Relaxed crystal structures

SnSb (F-43m), relaxed in r2SCAN+rVV10:
{"group": "F-43m", "cell": {"a": 6.791}, "sites": [["Sn", "4a", 0, 0, 0], ["Sb", "4c", 0.25, 0.25, 0.25]]}

InTe (F-43m), relaxed in r2SCAN+rVV10:
{"group": "F-43m", "cell": {"a": 6.936}, "sites": [["In", "4a", 0, 0, 0], ["Te", "4c", 0.25, 0.25, 0.25]]}

CuTe (F-43m), relaxed in r2SCAN+rVV10:
{"group": "F-43m", "cell": {"a": 5.809}, "sites": [["Cu", "4a", 0, 0, 0], ["Te", "4c", 0.25, 0.25, 0.25]]}

ZnAs (F-43m), relaxed in r2SCAN+rVV10:
{"group": "F-43m", "cell": {"a": 5.583}, "sites": [["Zn", "4a", 0, 0, 0], ["As", "4c", 0.25, 0.25, 0.25]]}

NiTe (F-43m), relaxed in r2SCAN+rVV10:
{"group": "F-43m", "cell": {"a": 5.643}, "sites": [["Ni", "4a", 0, 0, 0], ["Te", "4c", 0.25, 0.25, 0.25]]}

BeAs (F-43m), relaxed in r2SCAN+rVV10:
{"group": "F-43m", "cell": {"a": 5.142}, "sites": [["Be", "4a", 0, 0, 0], ["As", "4c", 0.25, 0.25, 0.25]]}

MgAs (F-43m), relaxed in r2SCAN+rVV10:
{"group": "F-43m", "cell": {"a": 6.015}, "sites": [["Mg", "4a", 0, 0, 0], ["As", "4c", 0.25, 0.25, 0.25]]}
